Relaxed structures: P63/mmc Lu(10-10) on P-6m2 WC(10-10)

3 cells of Lu(10-10) on 7 of WC(10-10), with [1-21-3] along [2-423]; the film is strained by +2.0% and −1.5% in the plane and +0.1% along its normal. The learned potential PET-MAD placed the film on the substrate, for up to three pairs of terminations. DFT then relaxed up to 6 Å on each side of the interface, with the rest of the substrate held and the rest of the film rigid, and the same atoms of each slab alone.

The strained slab of P63/mmc Lu(10-10) alone (Lu24), relaxed in r2SCAN+rVV10:
24
Lattice="2.8329 5.8098 0 -8.4986 2.9049 0 0 0 23.04" pbc="T T F"
Lu -7.681 2.653 6.535
Lu -1.071 2.653 6.535
Lu -2.96 5.558 6.535
Lu -4.376 2.653 7.589
Lu -6.265 5.558 7.589
Lu 0.345 5.558 7.589
Lu -0.128 1.2 9.425
Lu -2.016 4.106 9.424
Lu -3.905 7.011 9.425
Lu -3.432 1.201 10.481
Lu -5.321 4.105 10.481
Lu 1.289 4.105 10.481
Lu -7.683 2.654 12.507
Lu -1.073 2.654 12.507
Lu -2.961 5.559 12.507
Lu -4.373 2.656 13.519
Lu -6.261 5.561 13.519
Lu 0.349 5.561 13.519
Lu -0.121 1.203 15.385
Lu -2.009 4.108 15.385
Lu -3.898 7.013 15.385
Lu -3.425 1.204 16.378
Lu -5.314 4.109 16.378
Lu 1.297 4.109 16.378
